Relaxed point defects in CuBSi3ZnAl2N8 (P-4)

Each is one defect in a periodic cell, named by the atoms that it adds and removes. Nearby atoms may have rearranged, and its site needn't be the most stable one. Unless it was free, the lattice is the bulk crystal's, which may come from another functional.

Fe in place of one Al atom (Al11B6Cu6FeN48Si18Zn6, charge -1, atomic moments summing to 3.7 μB), loosely relaxed in r2SCAN:
96
Lattice="-4.3065 8.6131 0 -4.3065 -4.3065 -8.101 -4.3065 -4.3065 8.101" pbc="T T T"
Cu -4.31 -4.291 -8.083
N -5.673 -1.058 -7.06
N -7.369 1.177 -6.992
Fe -4.305 -2.155 -6.046
Si -6.479 0.022 -6.01
Al -8.624 2.171 -6.012
N -5.337 -3.549 -4.967
N -7.655 -0.843 -5.016
N -5.273 0.849 -5.017
N -7.644 3.453 -5.017
B -4.327 -4.317 -4.055
Zn -6.429 -2.156 -4.082
Zn -2.181 -2.156 -4.083
B -8.613 -0.001 -4.05
B -4.284 0.006 -4.056
Zn -6.459 2.151 -4.057
N -3.465 -3.35 -3.086
N -7.77 -3.346 -3.083
N -9.461 -0.965 -3.082
N -5.145 -0.961 -3.086
N -7.757 0.958 -3.083
N -3.457 0.981 -3.066
N -9.46 3.321 -3.065
N -5.16 3.344 -3.083
Al -6.46 -4.313 -2.095
Si -8.612 -2.159 -2.101
Si -4.306 -2.156 -2.111
Al -10.762 -0.002 -2.079
Al -6.452 -0.007 -2.1
Al -2.15 0.002 -2.095
Si -8.604 2.143 -2.097
Si -4.312 2.159 -2.097
Al -6.465 4.31 -2.1
N -7.455 -5.588 -1.108
N -9.761 -3.034 -1.112
N -5.45 -3.038 -1.116
N -7.458 -1.277 -1.12
N -3.161 -1.274 -1.116
N -9.738 1.264 -1.116
N -5.459 1.27 -1.11
N -7.458 3.032 -1.11
N -3.179 3.038 -1.116
N -5.459 5.58 -1.12
Cu -8.607 -4.326 0.017
Si -10.765 -2.155 0.001
Si -6.457 -2.157 -0.011
Si -2.154 -2.154 -0.011
Cu -8.604 -0.013 -0.001
Cu -4.303 0.001 0.002
Si -10.755 2.133 0
Si -6.458 2.151 0
Si -2.162 2.168 0
Cu -8.614 4.301 0.002
Cu -4.313 4.315 -0.001
N -11.551 1.054 1.042
N -5.577 -5.457 1.111
N -7.327 -3.158 1.097
N -9.855 -1.181 1.109
N -1.284 -1.153 1.097
N -5.58 -1.148 1.098
N -7.339 1.148 1.109
N -3.034 1.146 1.111
N -5.578 3.155 1.109
N -7.337 5.451 1.098
Si -6.444 -4.293 2.103
Al -8.599 -2.175 2.089
Al -4.305 -2.155 2.075
Si -10.745 -0.026 2.091
Si -6.459 -0.005 2.095
Si -2.166 -0.018 2.103
Al -8.618 2.15 2.089
Al -4.299 2.153 2.089
Si -6.457 4.307 2.095
N -7.58 -5.069 3.134
N -5.245 -3.444 3.081
N -7.643 -0.855 3.081
N -3.366 -0.867 3.081
N -9.569 0.839 3.085
N -5.273 0.845 3.079
N -7.645 3.457 3.079
N -5.274 5.158 3.081
Zn -6.453 -2.157 4.054
Zn -2.158 -2.153 4.054
B -8.611 -0.003 4.051
B -4.311 -0.006 4.052
Zn -6.459 2.152 4.05
B -8.607 4.309 4.053
N -3.454 -3.345 5.029
N -5.157 -0.966 5.029
N -7.763 0.961 5.019
N -9.455 3.342 5.017
Si -4.305 -2.155 6.015
Al -6.463 -0.003 6.021
Si -8.612 2.155 5.999
N -5.463 -3.029 6.993
N -7.463 3.029 6.989

Fe in place of one Al atom (Al11B6Cu6FeN48Si18Zn6, charge +1, atomic moments summing to 3.7 μB), loosely relaxed in r2SCAN:
96
Lattice="-4.3065 8.6131 0 -4.3065 -4.3065 -8.101 -4.3065 -4.3065 8.101" pbc="T T T"
N -5.644 -1.097 -7.045
N -7.362 1.164 -6.984
Fe -4.305 -2.155 -6.055
Si -6.48 0.017 -5.993
Al -8.626 2.168 -6.001
N -5.303 -3.498 -4.997
N -7.655 -0.844 -5.018
N -5.276 0.844 -5.015
N -7.642 3.459 -5.015
Zn -6.454 -2.152 -4.062
B -8.617 0 -4.05
Zn -6.459 2.151 -4.051
B -4.315 0.008 -4.046
B -8.602 4.295 -4.046
N -7.768 -3.344 -3.081
N -3.457 -3.348 -3.086
N -9.465 -0.968 -3.077
N -5.154 -0.963 -3.086
N -7.761 0.958 -3.086
N -3.46 0.968 -3.078
N -9.458 3.335 -3.078
N -5.157 3.344 -3.086
Al -6.455 -4.306 -2.106
Si -8.613 -2.154 -2.103
Si -4.305 -2.156 -2.111
Al -10.763 0.001 -2.096
Al -6.459 -0.004 -2.1
Al -2.155 -0.005 -2.106
Si -8.6 2.15 -2.109
Si -4.317 2.152 -2.109
Al -6.458 4.307 -2.099
N -7.459 -5.578 -1.107
N -9.758 -3.043 -1.092
N -5.451 -3.036 -1.113
N -7.47 -1.27 -1.108
N -3.16 -1.275 -1.114
N -9.74 1.267 -1.121
N -5.456 1.268 -1.11
N -7.461 3.035 -1.11
N -3.177 3.035 -1.121
N -5.446 5.572 -1.108
Cu -8.583 -8.577 0.02
Cu -8.641 -4.347 0.02
Si -10.765 -2.155 0.018
Si -6.458 -2.154 -0.007
Cu -8.613 -0.002 0.005
Cu -4.311 -0.008 -0.008
Si -2.181 2.147 -0.017
Si -10.736 2.155 -0.017
Si -6.459 2.151 0.001
Cu -8.606 4.309 -0.008
Cu -4.304 4.304 0.006
Si -6.459 6.456 -0.007
N -5.566 -5.454 1.1
N -7.335 -3.169 1.092
N -9.861 -1.168 1.117
N -5.579 -1.153 1.102
N -1.275 -1.142 1.091
N -11.58 1.093 1.056
N -7.34 1.145 1.107
N -3.045 1.143 1.1
N -5.577 3.157 1.107
N -7.338 5.455 1.102
Si -6.442 -4.303 2.095
Al -8.597 -2.172 2.101
Al -4.305 -2.155 2.088
Si -10.743 -0.021 2.108
Si -6.457 -0.005 2.101
Si -2.169 -0.008 2.094
Al -8.611 2.15 2.096
Al -4.306 2.152 2.096
Si -6.46 4.307 2.101
N -7.614 -5.118 3.104
N -5.26 -3.455 3.079
N -7.643 -0.854 3.083
N -3.351 -0.855 3.079
N -9.569 0.84 3.083
N -5.271 0.846 3.08
N -7.646 3.456 3.08
N -5.274 5.157 3.082
B -4.31 -0.002 4.048
Zn -10.77 2.147 4.039
Zn -6.458 2.151 4.047
B -8.607 4.305 4.048
Zn -6.454 -2.158 4.051
Zn -2.157 -2.152 4.051
B -8.607 -0.004 4.051
N -3.457 -3.344 5.024
N -5.153 -0.967 5.024
N -7.758 0.964 5.024
N -9.457 3.34 5.019
Si -4.305 -2.156 6.002
Al -6.461 -0.005 6.005
Si -8.611 2.15 5.997
N -5.458 -3.04 6.994
N -7.466 3.038 7.009

Fe in place of one Al atom (Al11B6Cu6FeN48Si18Zn6, charge -3, atomic moments summing to 2.3 μB), loosely relaxed in r2SCAN:
96
Lattice="-4.3065 8.6131 0 -4.3065 -4.3065 -8.101 -4.3065 -4.3065 8.101" pbc="T T T"
N -5.716 -0.916 -7.064
N -7.399 1.214 -6.981
Fe -4.307 -2.155 -6.437
Si -6.498 0.074 -5.984
Al -8.633 2.191 -5.991
N -7.662 -0.822 -5.001
N -5.291 0.877 -4.976
N -7.625 3.425 -4.976
N -5.289 -3.553 -4.949
Zn -2.248 -2.173 -4.137
Zn -6.363 -2.137 -4.137
Zn -6.464 -6.437 -4.048
B -4.318 -4.313 -4.045
B -8.625 0.005 -4.03
B -4.293 0.002 -4.045
Zn -6.459 2.152 -3.988
N -3.458 -3.353 -3.058
N -7.767 -3.316 -3.108
N -9.475 -0.954 -3.068
N -5.154 -0.957 -3.058
N -3.467 0.981 -3.052
N -9.449 3.321 -3.052
N -7.78 0.958 -3.043
N -5.137 3.344 -3.043
Al -6.461 -4.299 -2.13
Si -8.615 -2.157 -2.104
Si -4.306 -2.156 -2.098
Al -10.774 0.025 -2.052
Al -6.458 -0.005 -2.081
Al -2.149 -0.012 -2.13
Al -6.458 4.309 -2.081
Si -8.644 2.143 -2.047
Si -4.272 2.159 -2.048
N -7.461 -5.577 -1.22
N -9.762 -3.028 -1.117
N -5.454 -3.04 -1.11
N -7.463 -1.279 -1.109
N -3.157 -1.271 -1.11
N -9.8 1.303 -1.07
N -5.459 1.273 -1.095
N -7.457 3.03 -1.095
N -3.117 3 -1.07
N -5.454 5.581 -1.109
Cu -8.558 -4.351 -0.013
Si -10.765 -2.155 0.004
Si -6.463 -2.165 -0.002
Si -2.148 -2.146 -0.003
Cu -8.641 0.006 -0.023
Cu -4.303 0.005 0.016
Cu -0.052 0.041 -0.012
Si -6.459 2.151 0.014
Cu -8.613 4.296 0.016
Cu -4.277 4.296 -0.023
Si -6.625 -6.419 0.093
Si -1.986 2.108 0.092
N -11.508 0.913 1.039
N -5.561 -5.463 1.121
N -7.329 -3.15 1.105
N -9.824 -1.218 1.12
N -5.58 -1.151 1.101
N -1.281 -1.161 1.104
N -7.341 1.135 1.11
N -3.049 1.152 1.122
N -5.576 3.167 1.109
N -7.336 5.453 1.101
Si -6.505 -4.349 2.093
Al -8.59 -2.195 2.11
Al -4.305 -2.155 2.087
Si -10.725 -0.078 2.117
Si -6.457 -0.006 2.098
Si -2.106 0.036 2.093
Al -8.631 2.133 2.079
Al -4.287 2.169 2.079
Si -6.461 4.308 2.098
N -5.261 -3.465 3.061
N -7.637 -0.859 3.089
N -3.35 -0.846 3.062
N -9.561 0.817 3.101
N -5.274 0.863 3.067
N -7.643 3.439 3.067
N -5.28 5.162 3.088
N -7.628 -5.065 3.153
B -4.301 0.013 4.03
B -8.616 4.29 4.029
Zn -6.453 -2.18 4.053
B -8.599 -0.009 4.072
Zn -6.459 2.151 4.059
N -3.45 -3.362 4.985
N -5.16 -0.95 4.986
N -7.749 0.95 5.033
N -9.458 3.312 4.992
Si -4.305 -2.156 5.944
Al -6.45 -0.03 6.049
Si -8.61 2.153 5.996
N -5.456 -3.041 6.882
N -7.463 3.023 6.984

Fe in place of one Al atom (Al11B6Cu6FeN48Si18Zn6, charge -2, atomic moments summing to 2.8 μB), loosely relaxed in r2SCAN:
96
Lattice="-4.3065 8.6131 0 -4.3065 -4.3065 -8.101 -4.3065 -4.3065 8.101" pbc="T T T"
N -5.691 -0.984 -7.096
N -7.382 1.193 -6.992
Fe -4.331 -2.172 -6.176
Si -6.476 0.037 -6.013
Al -8.626 2.181 -6.007
N -7.648 -0.838 -5.014
N -5.28 0.861 -5.006
N -7.637 3.445 -5.008
N -5.314 -3.566 -4.942
Zn -2.229 -2.158 -4.111
Zn -6.383 -2.15 -4.109
B -4.288 0.007 -4.053
Zn -6.463 -6.453 -4.046
B -4.323 -4.32 -4.047
B -8.608 -0.001 -4.049
Zn -6.458 2.153 -4.049
N -3.464 -3.355 -3.067
N -7.763 -3.34 -3.089
N -9.459 -0.963 -3.083
N -5.146 -0.956 -3.069
N -7.756 0.957 -3.075
N -3.463 0.987 -3.057
N -9.454 3.313 -3.053
N -5.159 3.345 -3.072
Al -6.457 -4.313 -2.101
Si -8.608 -2.161 -2.106
Si -4.305 -2.155 -2.105
Al -10.762 0.002 -2.074
Al -6.45 -0.007 -2.093
Al -2.154 0.002 -2.104
Si -8.605 2.14 -2.085
Si -4.306 2.161 -2.083
Al -6.464 4.311 -2.092
N -7.449 -5.593 -1.124
N -9.762 -3.026 -1.122
N -5.449 -3.041 -1.11
N -7.456 -1.28 -1.117
N -3.161 -1.27 -1.11
N -9.739 1.265 -1.113
N -5.46 1.271 -1.101
N -7.456 3.032 -1.101
N -3.169 3.029 -1.108
N -5.46 5.583 -1.116
Cu -8.583 -4.323 -0.003
Si -10.766 -2.154 -0.001
Si -6.458 -2.163 -0.006
Si -2.152 -2.148 -0.005
Cu -8.607 -0.014 -0.003
Cu -4.302 0.006 0.013
Cu -0.028 0.019 0.003
Si -10.781 2.124 0.017
Si -6.457 2.151 0.008
Si -2.117 2.17 0.029
Cu -8.617 4.295 0.013
Cu -4.305 4.313 -0.007
N -11.533 0.996 1.006
N -5.585 -5.461 1.116
N -7.327 -3.157 1.102
N -9.845 -1.194 1.111
N -1.286 -1.153 1.103
N -5.581 -1.148 1.1
N -7.341 1.147 1.114
N -3.032 1.152 1.117
N -5.575 3.157 1.114
N -7.338 5.45 1.101
Si -6.476 -4.315 2.113
Al -8.599 -2.183 2.094
Al -4.306 -2.154 2.081
Si -10.749 -0.033 2.087
Si -6.459 -0.005 2.099
Si -2.136 0.01 2.112
Al -8.63 2.147 2.09
Al -4.288 2.157 2.09
Si -6.457 4.307 2.097
N -7.61 -5.058 3.145
N -5.25 -3.449 3.077
N -7.644 -0.855 3.083
N -3.36 -0.863 3.078
N -9.575 0.835 3.089
N -5.272 0.85 3.078
N -7.646 3.453 3.077
N -5.273 5.158 3.083
B -4.303 -0.002 4.049
B -8.613 4.304 4.049
Zn -6.454 -2.164 4.056
B -8.615 -0.003 4.054
Zn -6.459 2.151 4.053
N -3.454 -3.349 5.021
N -5.154 -0.963 5.023
N -7.764 0.958 5.02
N -9.462 3.334 5.008
Si -4.305 -2.157 6.006
Al -6.462 -0.009 6.03
Si -8.615 2.157 5.995
N -5.467 -3.029 6.969
N -7.463 3.024 6.98

Fe in place of one Al atom (Al11B6Cu6FeN48Si18Zn6, atomic moments summing to 4.7 μB), loosely relaxed in r2SCAN:
96
Lattice="-4.3065 8.6131 0 -4.3065 -4.3065 -8.101 -4.3065 -4.3065 8.101" pbc="T T T"
Cu -4.3 -4.275 -8.075
N -5.644 -1.093 -7.044
N -7.358 1.165 -6.994
Fe -4.305 -2.155 -6.047
Si -6.481 0.019 -6.003
Al -8.623 2.16 -6.012
N -5.308 -3.513 -4.989
N -7.653 -0.848 -5.019
N -5.272 0.846 -5.022
N -7.645 3.457 -5.022
Zn -6.453 -2.153 -4.061
B -8.613 -0.002 -4.051
B -4.303 0.008 -4.05
Zn -6.459 2.151 -4.054
B -8.614 4.295 -4.05
N -7.766 -3.348 -3.081
N -3.46 -3.346 -3.087
N -9.461 -0.969 -3.081
N -5.15 -0.965 -3.087
N -7.759 0.958 -3.086
N -3.46 0.973 -3.076
N -9.457 3.329 -3.076
N -5.159 3.344 -3.085
Al -6.454 -4.312 -2.096
Si -8.612 -2.157 -2.098
Si -4.305 -2.156 -2.103
Al -10.76 -0.003 -2.089
Al -6.457 -0.006 -2.094
Al -2.156 0.001 -2.096
Si -8.602 2.146 -2.101
Si -4.314 2.156 -2.101
Al -6.46 4.309 -2.094
N -7.457 -5.586 -1.108
N -9.755 -3.044 -1.101
N -5.452 -3.038 -1.113
N -7.462 -1.278 -1.114
N -3.159 -1.273 -1.114
N -9.743 1.265 -1.119
N -5.457 1.27 -1.111
N -7.459 3.033 -1.112
N -3.173 3.037 -1.118
N -5.455 5.581 -1.114
Cu -8.617 -4.342 0.026
Si -10.765 -2.155 0.001
Si -6.455 -2.155 -0.007
Si -2.155 -2.156 -0.008
Cu -8.606 -0.009 0.001
Cu -4.307 -0.002 -0.001
Si -10.74 2.149 -0.012
Si -6.459 2.151 -0.002
Si -2.176 2.152 -0.012
Cu -8.61 4.304 -0.001
Cu -4.31 4.311 0.001
N -5.573 -5.458 1.11
N -7.334 -3.163 1.097
N -9.866 -1.17 1.107
N -5.58 -1.151 1.103
N -1.277 -1.148 1.097
N -11.58 1.089 1.057
N -7.338 1.146 1.106
N -3.038 1.147 1.11
N -5.579 3.156 1.106
N -7.337 5.453 1.103
Si -6.442 -4.296 2.094
Al -8.601 -2.164 2.09
Al -4.305 -2.155 2.08
Si -10.743 -0.023 2.098
Si -6.459 -0.003 2.095
Si -2.169 -0.015 2.094
Al -8.608 2.15 2.088
Al -4.31 2.152 2.088
Si -6.458 4.305 2.095
N -7.609 -5.104 3.112
N -5.256 -3.451 3.081
N -7.644 -0.851 3.082
N -3.355 -0.859 3.081
N -9.571 0.844 3.081
N -5.272 0.844 3.081
N -7.646 3.458 3.08
N -5.273 5.154 3.081
Zn -6.465 -6.464 4.04
Zn -6.459 2.152 4.048
Zn -6.456 -2.154 4.051
Zn -2.156 -2.156 4.051
B -8.611 -0.002 4.051
B -4.31 -0.005 4.051
B -8.608 4.308 4.05
N -3.454 -3.345 5.026
N -5.156 -0.965 5.026
N -7.763 0.965 5.02
N -9.458 3.344 5.019
Si -4.305 -2.156 6.004
Al -6.464 -0.001 6.012
Si -8.612 2.154 6.002
N -5.46 -3.032 6.993
N -7.468 3.039 7
